Relaxed structures from a DFT study of these cases:
- bulk wurtzite AlN; stress-free
- bulk fcc Ni; stress-free
- a shorted capacitor of wurtzite AlN (0001) between Ni(111) electrodes; 8 cation planes thick, fcc Ni strained to fit the film, abrupt single-domain model

They can include metastable forms, forms that only their symmetry keeps from distorting, and reference structures, such as a clean host or a free molecule. Many lattices were held, and may come from another functional. Learned potentials proposed many of the starting structures, and made any amorphous part.

A periodic stack of film and electrode (32 Al, 32 N and 35 Ni atoms, net moment 23.6 μB), relaxed in r2SCAN+rVV10 with its third lattice vector free:
99
Lattice="6.2013 0 0 -3.1007 5.3705 0 1.1265 0.3716 30.4478" pbc="T T T"
Al 1.546 2.681 0.032
Al 4.653 2.68 0.033
Al -0.002 5.368 0
Al 3.1 5.37 0.033
N 1.537 2.675 1.929
N 4.661 2.674 1.929
N -0.001 5.366 1.902
N 3.101 5.379 1.929
Al 1.55 0.891 2.519
Al 4.65 0.89 2.519
Al -0.002 3.577 2.519
Al 3.099 3.575 2.494
N 1.552 0.889 4.411
N 4.647 0.889 4.411
N -0.002 3.579 4.411
N 3.099 3.576 4.398
Al 1.551 2.683 4.996
Al 4.647 2.682 4.996
Al -0.001 5.366 5.007
Al 3.099 5.364 4.996
N 1.547 2.683 6.892
N 4.647 2.682 6.892
N -0.003 5.367 6.899
N 3.097 5.367 6.892
Al 1.546 0.893 7.485
Al 4.649 0.893 7.485
Al -0.004 3.576 7.485
Al 3.097 3.577 7.485
N 1.548 0.895 9.38
N 4.649 0.895 9.38
N -0.002 3.58 9.38
N 3.099 3.58 9.38
Al 1.548 2.686 9.972
Al 4.649 2.686 9.972
Al -0.002 5.371 9.972
Al 3.099 5.371 9.972
N 1.55 2.688 11.866
N 4.651 2.688 11.866
N 0 5.373 11.866
N 3.1 5.373 11.866
Al 1.55 0.898 12.457
Al 4.651 0.898 12.457
Al 0 3.583 12.457
Al 3.101 3.583 12.458
N 1.551 0.898 14.351
N 4.653 0.898 14.353
N 0 3.583 14.353
N 3.102 3.582 14.353
Al 1.55 2.687 14.945
Al 4.652 2.688 14.944
Al 0.001 5.375 14.945
Al 3.103 5.372 14.945
N 1.545 2.687 16.84
N 4.652 2.686 16.846
N 0.004 5.377 16.84
N 3.105 5.366 16.841
Al 1.552 0.896 17.481
Al 4.664 0.897 17.474
Al -0.006 3.592 17.471
Al 3.097 3.57 17.472
Ni 0.235 1.131 19.75
Ni 2.454 1.91 19.744
Ni 4.669 2.673 19.694
Ni -1.082 4.971 19.749
Ni 4.224 0.362 19.831
Ni 0.692 3.437 19.827
Ni 2.896 4.212 19.833
Ni 1.571 0.894 21.804
Ni 3.784 1.669 21.825
Ni -0.21 2.423 21.828
Ni 4.235 3.96 21.839
Ni 2.015 3.194 21.865
Ni 0.241 4.727 21.865
Ni 2.457 5.5 21.868
Ni 2.904 0.641 23.892
Ni 5.114 1.407 23.906
Ni 1.129 2.17 23.882
Ni 3.351 2.944 23.908
Ni -0.644 3.703 23.907
Ni 1.575 4.476 23.914
Ni 3.795 5.238 23.896
Ni 6.459 1.144 25.931
Ni 2.464 1.933 25.929
Ni 0.679 3.449 25.935
Ni 4.233 0.385 25.971
Ni 4.669 2.688 25.989
Ni 2.91 4.229 25.987
Ni -1.077 4.983 25.982
Ni 1.632 0.911 27.974
Ni 3.733 1.676 28.03
Ni 5.982 2.374 27.974
Ni 1.977 3.247 27.974
Ni 0.258 4.68 28.033
Ni 2.494 5.543 28.036
Ni 4.229 3.966 28.112
N 2.67 1.267 29.853
N 5.782 1.267 29.855
N 1.126 3.944 29.851
N 4.227 3.949 30.043
